Relaxed crystal structures

AgZnMn4Se8 (F-43m), relaxed in r2SCAN:
{"group": "F-43m", "cell": {"a": 10.709}, "sites": [["Ag", "4a", 0, 0, 0], ["Zn", "4c", 0.25, 0.25, 0.25], ["Mn", "16e", 0.6259, 0.6259, 0.6259], ["Se", "16e", 0.3833, 0.3833, 0.3833], ["Se", "16e", 0.863, 0.863, 0.863]]}

Rb2ZnMn2Se4 (Ibam), relaxed in r2SCAN:
{"group": "Ibam", "cell": {"a": 5.992, "b": 11.682, "c": 14.16}, "sites": [["Rb", "8j", 0.2351, 0.1213, 0], ["Zn", "4b", 0.5, 0, 0.25], ["Mn", "8g", 0, 0.233, 0.25], ["Se", "16k", 0.2239, 0.3709, 0.1474]]}
